Relaxed structures: F-43m ZnTe(110) on P42/mnm MgH2(110)

3 cells of ZnTe(110) on 4 of MgH2(110), with [001] along [001]; the film is strained by −1.8% and −2.1% in the plane and +1.5% along its normal. The learned potential PET-MAD placed the film on the substrate, for up to three pairs of terminations. DFT then relaxed up to 6 Å on each side of the interface, with the rest of the substrate held and the rest of the film rigid, and the same atoms of each slab alone.

The interface (96 H, 48 Mg, 27 Te and 27 Zn atoms), relaxed in r2SCAN+rVV10:
198
Lattice="5.9754 0 0 0 12.6361 0 0 0 51.2" pbc="T T F"
H 0.012 6.309 6.687
H 2.999 6.309 6.687
H 0.012 12.627 6.687
H 2.999 12.627 6.687
Mg 1.504 6.31 7.784
Mg 4.491 6.31 7.784
Mg 1.504 12.628 7.784
Mg 4.491 12.628 7.784
H 1.497 1.965 7.919
H 4.485 1.965 7.919
H 1.497 4.335 7.898
H 4.485 4.335 7.898
H 1.497 8.283 7.919
H 4.485 8.283 7.919
H 1.497 10.653 7.898
H 4.485 10.653 7.898
Mg 0.005 3.152 8.145
Mg 2.992 3.152 8.145
Mg 0.005 9.47 8.145
Mg 2.992 9.47 8.145
H 0.001 6.309 9.201
H 2.989 6.309 9.201
H 0.001 12.627 9.201
H 2.989 12.627 9.201
H 0.001 3.158 9.988
H 2.989 3.158 9.988
H 0.001 9.476 9.988
H 2.989 9.476 9.988
Mg 0.002 6.312 11.117
Mg 2.99 6.312 11.117
Mg 0.002 12.63 11.117
Mg 2.99 12.63 11.117
H 1.495 1.239 11.184
H 4.482 1.239 11.184
Mg 1.494 3.153 11.223
Mg 4.481 3.153 11.223
H 1.495 5.068 11.191
H 4.482 5.068 11.191
H 1.495 7.557 11.184
H 4.482 7.557 11.184
Mg 1.494 9.471 11.223
Mg 4.481 9.471 11.223
H 1.495 11.386 11.191
H 4.482 11.386 11.191
H 0 3.159 12.4
H 2.988 3.159 12.4
H 0 9.477 12.4
H 2.988 9.477 12.4
H 0 0 13.093
H 2.988 0 13.093
H 0 6.318 13.093
H 2.988 6.318 13.093
Mg 1.494 0 14.326
Mg 4.481 0 14.326
H 1.494 1.926 14.326
H 4.481 1.926 14.326
Mg 0 3.159 14.326
Mg 2.988 3.159 14.326
H 1.494 4.392 14.326
H 4.481 4.392 14.326
Mg 1.494 6.318 14.326
Mg 4.481 6.318 14.326
H 1.494 8.244 14.326
H 4.481 8.244 14.326
Mg 0 9.477 14.326
Mg 2.988 9.477 14.326
H 1.494 10.71 14.326
H 4.481 10.71 14.326
H 0 0 15.559
H 2.988 0 15.559
H 0 6.318 15.559
H 2.988 6.318 15.559
H 0 3.159 16.252
H 2.988 3.159 16.252
H 0 9.477 16.252
H 2.988 9.477 16.252
Mg 0 0 17.485
Mg 2.988 0 17.485
H 1.494 1.233 17.485
H 4.481 1.233 17.485
Mg 1.494 3.159 17.485
Mg 4.481 3.159 17.485
H 1.494 5.085 17.485
H 4.481 5.085 17.485
Mg 0 6.318 17.485
Mg 2.988 6.318 17.485
H 1.494 7.551 17.485
H 4.481 7.551 17.485
Mg 1.494 9.477 17.485
Mg 4.481 9.477 17.485
H 1.494 11.403 17.485
H 4.481 11.403 17.485
H 0 3.159 18.718
H 2.988 3.159 18.718
H 0 9.477 18.718
H 2.988 9.477 18.718
H 0 0 19.411
H 2.988 0 19.411
H 0 6.318 19.411
H 2.988 6.318 19.411
Mg 1.481 0.005 20.638
Mg 4.495 0 20.611
H 1.497 1.937 20.631
H 4.485 1.933 20.605
Mg 2.998 3.149 20.642
Mg 5.973 3.165 20.627
H 4.468 4.409 20.631
Mg 1.487 6.314 20.649
Mg 4.495 6.317 20.626
H 1.507 8.225 20.648
H 4.475 8.228 20.635
H 1.514 4.407 20.661
Mg 0.002 9.464 20.656
Mg 2.991 9.464 20.662
H 1.507 10.699 20.67
H 4.473 10.695 20.664
H 3.009 0.083 21.75
H 5.955 0 21.872
H 3.017 6.358 21.876
H 5.96 6.329 21.989
H 5.937 3.234 22.492
H 3.035 3.165 22.621
H 5.973 9.309 22.556
H 3.001 9.332 22.689
H 1.6 11.427 23.499
Mg 2.982 0.032 23.576
H 1.499 1.177 23.585
H 4.383 11.447 23.554
Mg 1.452 3.062 23.742
Mg 3.026 6.322 23.714
H 1.578 5.048 23.801
Mg 0.016 12.481 23.849
H 4.476 1.132 23.87
Mg 4.527 3.047 23.863
Mg 1.464 9.569 23.856
Mg 4.519 9.589 23.874
H 4.455 5.062 24.039
Mg 0.048 6.244 23.984
H 1.546 7.532 24.025
H 4.495 7.559 24.158
H 5.974 10.235 24.781
H 0.033 2.869 24.879
H 2.988 2.804 25.178
H 3.053 10.087 25.25
Te 1.018 0.2 26.633
Zn 2.35 2.505 26.735
Zn 2.412 10.566 26.791
Te 0.846 4.656 26.889
Te 0.763 8.572 27.005
Zn 2.147 6.622 27.782
Zn 5.561 0.249 28.869
Te 3.943 2.341 28.888
Te 3.929 10.825 28.96
Zn 5.511 4.398 29.112
Zn 5.491 8.791 29.237
Te 4.098 6.583 29.341
Te 0.938 0.276 31.174
Zn 2.587 2.308 31.176
Zn 2.553 10.868 31.212
Te 1.009 4.401 31.277
Zn 2.445 6.554 31.344
Te 1.04 8.738 31.329
Zn 5.511 0.259 33.436
Te 3.979 2.366 33.435
Zn 5.511 4.471 33.436
Te 3.979 6.578 33.435
Zn 5.511 8.683 33.436
Te 3.979 10.79 33.435
Te 0.992 0.26 35.62
Zn 2.523 2.365 35.62
Te 0.992 4.472 35.62
Zn 2.523 6.577 35.62
Te 0.992 8.684 35.62
Zn 2.523 10.789 35.62
Zn 5.511 0.259 37.804
Te 3.979 2.366 37.804
Zn 5.511 4.471 37.804
Te 3.979 6.578 37.804
Zn 5.511 8.683 37.804
Te 3.979 10.79 37.804
Te 0.966 0.265 40.013
Zn 2.504 2.37 39.952
Te 0.966 4.477 40.013
Zn 2.504 6.582 39.952
Te 0.966 8.689 40.013
Zn 2.504 10.794 39.952
Te 3.98 2.376 42.125
Te 3.98 6.588 42.125
Te 3.98 10.8 42.125
Zn 5.532 0.27 42.263
Zn 5.532 4.482 42.263
Zn 5.532 8.694 42.263
Zn 2.039 2.377 43.81
Zn 2.039 6.589 43.81
Zn 2.039 10.801 43.81
Te 0.805 0.271 44.569
Te 0.805 4.483 44.569
Te 0.805 8.695 44.569

The strained slab of F-43m ZnTe(110) alone (27 Te and 27 Zn atoms), relaxed in r2SCAN+rVV10:
54
Lattice="5.9754 0 0 0 12.6361 0 0 0 32" pbc="T T F"
Te 0.832 0.259 7.052
Te 0.832 4.471 7.052
Te 0.832 8.682 7.052
Zn 2.067 2.364 7.809
Zn 2.067 6.576 7.809
Zn 2.067 10.788 7.809
Zn 5.556 0.257 9.358
Zn 5.557 4.469 9.358
Zn 5.557 8.681 9.358
Te 4.005 2.364 9.496
Te 4.006 6.575 9.495
Te 4.005 10.787 9.496
Te 0.99 0.252 11.61
Te 0.991 4.464 11.61
Te 0.991 8.676 11.611
Zn 2.529 2.357 11.666
Zn 2.529 6.569 11.665
Zn 2.529 10.781 11.666
Zn 5.533 0.246 13.815
Te 4.001 2.353 13.814
Zn 5.533 4.459 13.815
Te 4.001 6.565 13.814
Zn 5.533 8.671 13.815
Te 4.001 10.777 13.814
Te 1.014 0.247 15.999
Zn 2.545 2.353 15.999
Te 1.014 4.459 15.999
Zn 2.545 6.565 15.999
Te 1.014 8.671 15.999
Zn 2.545 10.777 15.999
Zn 5.533 0.246 18.183
Te 4.001 2.353 18.183
Zn 5.533 4.459 18.183
Te 4.001 6.565 18.183
Zn 5.533 8.671 18.183
Te 4.001 10.777 18.183
Zn 2.526 2.357 20.331
Zn 2.526 6.569 20.331
Zn 2.526 10.781 20.331
Te 0.988 0.252 20.392
Te 0.988 4.464 20.392
Te 0.988 8.676 20.392
Te 4.003 2.363 22.503
Te 4.003 6.575 22.503
Te 4.003 10.787 22.503
Zn 5.554 0.257 22.642
Zn 5.554 4.469 22.642
Zn 5.554 8.681 22.642
Zn 2.061 2.364 24.189
Zn 2.061 6.576 24.189
Zn 2.061 10.788 24.189
Te 0.827 0.258 24.948
Te 0.827 4.47 24.948
Te 0.827 8.682 24.948
